Relaxed structures from a DFT study of MoCp(NO) adsorbed on Mo(110)

They can include metastable forms and reference structures, such as a clean host or a free molecule. Learned potentials proposed many of the starting structures, and made any amorphous part.

A slab (C5H5Mo65NO), relaxed in rev-vdW-DF2 with the first 32 atoms held:
77
Lattice="10.9074 0 0 -3.6358 10.2836 0 0 0 25" pbc="T T F"
Mo 0 0 6
Mo 2.727 0 6
Mo 5.454 0 6
Mo 8.181 0 6
Mo -0.909 2.571 6
Mo 1.818 2.571 6
Mo 4.545 2.571 6
Mo 7.272 2.571 6
Mo -1.818 5.142 6
Mo 0.909 5.142 6
Mo 3.636 5.142 6
Mo 6.363 5.142 6
Mo -2.727 7.713 6
Mo 0 7.713 6
Mo 2.727 7.713 6
Mo 5.454 7.713 6
Mo 0.909 1.285 8.226
Mo 3.636 1.285 8.226
Mo 6.363 1.285 8.226
Mo 9.089 1.285 8.226
Mo 0 3.856 8.226
Mo 2.727 3.856 8.226
Mo 5.454 3.856 8.226
Mo 8.181 3.856 8.226
Mo -0.909 6.427 8.226
Mo 1.818 6.427 8.226
Mo 4.545 6.427 8.226
Mo 7.272 6.427 8.226
Mo -1.818 8.998 8.226
Mo 0.909 8.998 8.226
Mo 3.636 8.998 8.226
Mo 6.363 8.998 8.226
Mo 9.993 2.536 10.438
Mo 3.661 5.187 10.418
Mo 2.741 7.741 10.44
Mo 7.256 10.263 10.438
Mo 2.713 0.01 10.491
Mo 5.432 0.015 10.476
Mo 8.173 0.002 10.466
Mo 1.811 2.558 10.461
Mo 4.538 2.577 10.467
Mo 7.265 2.572 10.466
Mo -1.805 5.129 10.474
Mo 6.375 5.146 10.458
Mo 0.917 5.15 10.475
Mo -2.71 7.698 10.469
Mo 0.009 7.704 10.471
Mo 5.467 7.72 10.465
Mo 6.317 1.293 12.611
Mo 9.1 1.256 12.591
Mo -0.076 3.779 12.623
Mo 8.152 3.836 12.601
Mo 2.828 3.912 12.59
Mo 5.453 3.859 12.611
Mo 4.569 6.432 12.595
Mo 7.286 6.409 12.594
Mo -1.807 8.958 12.575
Mo 0.888 9.029 12.613
Mo 3.623 8.997 12.587
Mo 6.373 9.001 12.594
Mo 0.856 1.271 12.666
Mo 3.624 1.257 12.722
Mo -0.853 6.382 12.75
Mo 1.857 6.481 12.654
N 1.617 3.137 14.002
O 2.02 1.781 14.331
Mo 0.96 4.985 14.609
H -1.434 6.96 14.9
C -0.635 6.395 15.432
H 1.023 7.917 15.589
C 0.627 6.942 15.859
H 9.218 4.493 16.008
C -0.822 5.14 16.108
C 1.223 6 16.742
C 0.333 4.896 16.899
H 2.206 6.094 17.2
H 0.522 4.007 17.497

A slab (C5H5Mo65NO), relaxed in rev-vdW-DF2 with the first 32 atoms held:
77
Lattice="10.9074 0 0 -3.6358 10.2836 0 0 0 25" pbc="T T F"
Mo 0 0 6
Mo 2.727 0 6
Mo 5.454 0 6
Mo 8.181 0 6
Mo -0.909 2.571 6
Mo 1.818 2.571 6
Mo 4.545 2.571 6
Mo 7.272 2.571 6
Mo -1.818 5.142 6
Mo 0.909 5.142 6
Mo 3.636 5.142 6
Mo 6.363 5.142 6
Mo -2.727 7.713 6
Mo 0 7.713 6
Mo 2.727 7.713 6
Mo 5.454 7.713 6
Mo 0.909 1.285 8.226
Mo 3.636 1.285 8.226
Mo 6.363 1.285 8.226
Mo 9.089 1.285 8.226
Mo 0 3.856 8.226
Mo 2.727 3.856 8.226
Mo 5.454 3.856 8.226
Mo 8.181 3.856 8.226
Mo -0.909 6.427 8.226
Mo 1.818 6.427 8.226
Mo 4.545 6.427 8.226
Mo 7.272 6.427 8.226
Mo -1.818 8.998 8.226
Mo 0.909 8.998 8.226
Mo 3.636 8.998 8.226
Mo 6.363 8.998 8.226
Mo 1.85 2.588 10.437
Mo 4.559 2.593 10.438
Mo 5.432 7.69 10.441
Mo 8.146 7.675 10.418
Mo 2.737 0.011 10.461
Mo 5.44 0.01 10.491
Mo -0.892 2.563 10.473
Mo 7.292 2.56 10.469
Mo 0.906 5.148 10.466
Mo 3.632 5.149 10.466
Mo 6.36 5.128 10.465
Mo 9.09 5.129 10.458
Mo -0.008 7.718 10.467
Mo 2.706 7.729 10.476
Mo 4.556 10.278 10.472
Mo 7.267 10.273 10.475
Mo 6.404 1.289 12.574
Mo 0.959 1.385 12.622
Mo 5.455 3.846 12.593
Mo 8.203 3.85 12.593
Mo 0.01 3.891 12.6
Mo 2.759 3.857 12.59
Mo -0.911 6.428 12.611
Mo 4.542 6.441 12.587
Mo 7.275 6.404 12.595
Mo 1.796 6.468 12.611
Mo -1.838 8.884 12.592
Mo 3.6 9.008 12.613
Mo 3.633 1.341 12.666
Mo 6.326 8.944 12.656
Mo 0.932 9.02 12.722
Mo 9.151 1.247 12.751
N 2.128 0.002 14.003
O 3.541 0.075 14.331
Mo 0.167 0.015 14.609
H 8.398 1.596 14.881
C 9.209 1.051 15.418
H 4.715 9.258 15.628
C 5.494 9.972 15.879
H -0.274 2.709 15.952
C -0.581 1.674 16.075
C 6.588 9.757 16.763
C 0.049 0.691 16.886
H 6.839 8.814 17.243
H 0.952 0.833 17.474

A slab (C5H5Mo65NO), relaxed in rev-vdW-DF2 with the first 32 atoms held:
77
Lattice="10.9074 0 0 -3.6358 10.2836 0 0 0 25" pbc="T T F"
Mo 0 0 6
Mo 2.727 0 6
Mo 5.454 0 6
Mo 8.181 0 6
Mo -0.909 2.571 6
Mo 1.818 2.571 6
Mo 4.545 2.571 6
Mo 7.272 2.571 6
Mo -1.818 5.142 6
Mo 0.909 5.142 6
Mo 3.636 5.142 6
Mo 6.363 5.142 6
Mo -2.727 7.713 6
Mo 0 7.713 6
Mo 2.727 7.713 6
Mo 5.454 7.713 6
Mo 0.909 1.285 8.226
Mo 3.636 1.285 8.226
Mo 6.363 1.285 8.226
Mo 9.089 1.285 8.226
Mo 0 3.856 8.226
Mo 2.727 3.856 8.226
Mo 5.454 3.856 8.226
Mo 8.181 3.856 8.226
Mo -0.909 6.427 8.226
Mo 1.818 6.427 8.226
Mo 4.545 6.427 8.226
Mo 7.272 6.427 8.226
Mo -1.818 8.998 8.226
Mo 0.909 8.998 8.226
Mo 3.636 8.998 8.226
Mo 6.363 8.998 8.226
Mo 2.749 0.025 10.442
Mo 6.345 5.108 10.428
Mo 9.069 5.124 10.441
Mo 2.729 7.713 10.445
Mo 1.806 2.583 10.453
Mo 4.542 2.567 10.464
Mo 7.275 2.554 10.463
Mo 9.993 2.569 10.453
Mo 3.63 5.148 10.462
Mo 0.891 5.153 10.464
Mo -2.724 7.725 10.488
Mo -0.012 7.736 10.494
Mo 5.466 7.709 10.465
Mo -3.627 10.279 10.481
Mo 1.835 10.278 10.456
Mo 4.562 10.274 10.46
Mo 3.647 1.332 12.553
Mo 6.373 1.278 12.601
Mo 9.098 1.29 12.586
Mo 0.908 1.353 12.602
Mo 5.465 3.84 12.576
Mo 8.209 3.828 12.626
Mo -0.008 3.881 12.604
Mo 2.725 3.861 12.614
Mo 7.175 6.291 12.575
Mo 1.85 6.406 12.614
Mo 4.493 6.415 12.607
Mo 3.612 8.985 12.576
Mo -0.884 6.419 12.709
Mo 0.983 8.925 12.651
Mo -1.814 9.18 12.709
Mo 6.407 8.97 12.766
N -1.123 7.774 14.217
O -0.389 8.982 14.326
Mo 7.869 7.54 14.627
H 5.489 9.501 14.849
C 6.169 8.825 15.413
H 4.971 6.916 15.56
C 5.844 7.494 15.858
H -3.088 10.228 16.039
C 7.346 9.255 16.13
C 6.87 7.079 16.742
C 7.778 8.17 16.931
H 6.951 6.099 17.207
H -2.233 8.149 17.546

A slab (C5H5Mo65NO), relaxed in rev-vdW-DF2 with the first 32 atoms held:
77
Lattice="10.9074 0 0 -3.6358 10.2836 0 0 0 25" pbc="T T F"
Mo 0 0 6
Mo 2.727 0 6
Mo 5.454 0 6
Mo 8.181 0 6
Mo -0.909 2.571 6
Mo 1.818 2.571 6
Mo 4.545 2.571 6
Mo 7.272 2.571 6
Mo -1.818 5.142 6
Mo 0.909 5.142 6
Mo 3.636 5.142 6
Mo 6.363 5.142 6
Mo -2.727 7.713 6
Mo 0 7.713 6
Mo 2.727 7.713 6
Mo 5.454 7.713 6
Mo 0.909 1.285 8.226
Mo 3.636 1.285 8.226
Mo 6.363 1.285 8.226
Mo 9.089 1.285 8.226
Mo 0 3.856 8.226
Mo 2.727 3.856 8.226
Mo 5.454 3.856 8.226
Mo 8.181 3.856 8.226
Mo -0.909 6.427 8.226
Mo 1.818 6.427 8.226
Mo 4.545 6.427 8.226
Mo 7.272 6.427 8.226
Mo -1.818 8.998 8.226
Mo 0.909 8.998 8.226
Mo 3.636 8.998 8.226
Mo 6.363 8.998 8.226
Mo 2.751 0.045 10.418
Mo 1.832 2.599 10.441
Mo 6.347 5.121 10.438
Mo 5.448 7.677 10.437
Mo 0.008 0.009 10.475
Mo 5.466 0.004 10.458
Mo -0.9 2.562 10.472
Mo 4.557 2.578 10.465
Mo 7.289 2.556 10.469
Mo 3.628 5.143 10.466
Mo 0.887 5.156 10.476
Mo 9.075 5.152 10.491
Mo -0.008 7.719 10.467
Mo 2.72 7.714 10.466
Mo 8.173 7.7 10.461
Mo 4.558 10.27 10.473
Mo 3.659 1.29 12.595
Mo 6.376 1.267 12.593
Mo 8.191 3.817 12.574
Mo -0.021 3.887 12.613
Mo 2.713 3.855 12.587
Mo 5.463 3.859 12.593
Mo 1.772 6.435 12.611
Mo 4.554 6.398 12.59
Mo 6.285 8.919 12.622
Mo 0.907 9.001 12.611
Mo 3.606 8.977 12.6
Mo -1.718 9.055 12.592
Mo 0.947 1.339 12.656
Mo -0.922 6.399 12.722
Mo 7.218 6.412 12.666
Mo 9.146 1.241 12.751
N 7.978 8.278 14.003
O 8.381 6.921 14.332
Mo 7.314 10.123 14.609
H 8.565 1.834 14.882
C 9.351 1.254 15.418
H 0.114 2.758 15.621
C -0.297 1.785 15.875
H 4.632 9.641 15.958
C 5.504 10.277 16.078
C 0.273 0.828 16.759
C 6.643 10.014 16.888
H 1.247 0.908 17.237
H 6.812 9.117 17.478

A slab (C5H5Mo65NO), relaxed in rev-vdW-DF2 with the first 32 atoms held:
77
Lattice="10.9074 0 0 -3.6358 10.2836 0 0 0 25" pbc="T T F"
Mo 0 0 6
Mo 2.727 0 6
Mo 5.454 0 6
Mo 8.181 0 6
Mo -0.909 2.571 6
Mo 1.818 2.571 6
Mo 4.545 2.571 6
Mo 7.272 2.571 6
Mo -1.818 5.142 6
Mo 0.909 5.142 6
Mo 3.636 5.142 6
Mo 6.363 5.142 6
Mo -2.727 7.713 6
Mo 0 7.713 6
Mo 2.727 7.713 6
Mo 5.454 7.713 6
Mo 0.909 1.285 8.226
Mo 3.636 1.285 8.226
Mo 6.363 1.285 8.226
Mo 9.089 1.285 8.226
Mo 0 3.856 8.226
Mo 2.727 3.856 8.226
Mo 5.454 3.856 8.226
Mo 8.181 3.856 8.226
Mo -0.909 6.427 8.226
Mo 1.818 6.427 8.226
Mo 4.545 6.427 8.226
Mo 7.272 6.427 8.226
Mo -1.818 8.998 8.226
Mo 0.909 8.998 8.226
Mo 3.636 8.998 8.226
Mo 6.363 8.998 8.226
Mo 5.468 0.028 10.441
Mo 9.983 2.55 10.438
Mo 9.084 5.107 10.438
Mo 2.752 7.758 10.418
Mo 8.194 0.007 10.465
Mo 1.804 2.581 10.491
Mo 4.523 2.585 10.476
Mo 7.264 2.573 10.466
Mo 0.902 5.128 10.461
Mo 3.629 5.148 10.467
Mo 6.357 5.143 10.466
Mo -2.713 7.699 10.473
Mo 0.009 7.721 10.475
Mo 5.466 7.717 10.458
Mo -3.619 10.269 10.469
Mo -0.899 10.275 10.472
Mo 0.92 1.245 12.575
Mo 3.615 1.316 12.613
Mo 6.35 1.284 12.587
Mo 9.1 1.288 12.594
Mo 8.191 3.827 12.591
Mo 5.408 3.864 12.611
Mo -0.986 6.349 12.623
Mo 4.544 6.43 12.611
Mo 7.243 6.407 12.601
Mo 1.919 6.483 12.591
Mo 3.66 9.003 12.595
Mo 6.378 8.98 12.594
Mo -0.053 3.841 12.665
Mo 2.715 3.828 12.722
Mo -1.76 8.954 12.75
Mo 0.948 9.05 12.656
N 0.708 5.704 14.002
O 1.112 4.348 14.331
Mo 0.049 7.55 14.61
H -2.316 9.561 14.904
C -1.535 8.975 15.437
H 3.787 0.179 15.631
C -0.267 9.493 15.884
H 8.278 7.085 15.976
C -1.751 7.714 16.093
C 0.302 8.527 16.761
C -0.608 7.437 16.892
H 1.281 8.597 17.231
H -0.442 6.535 17.476
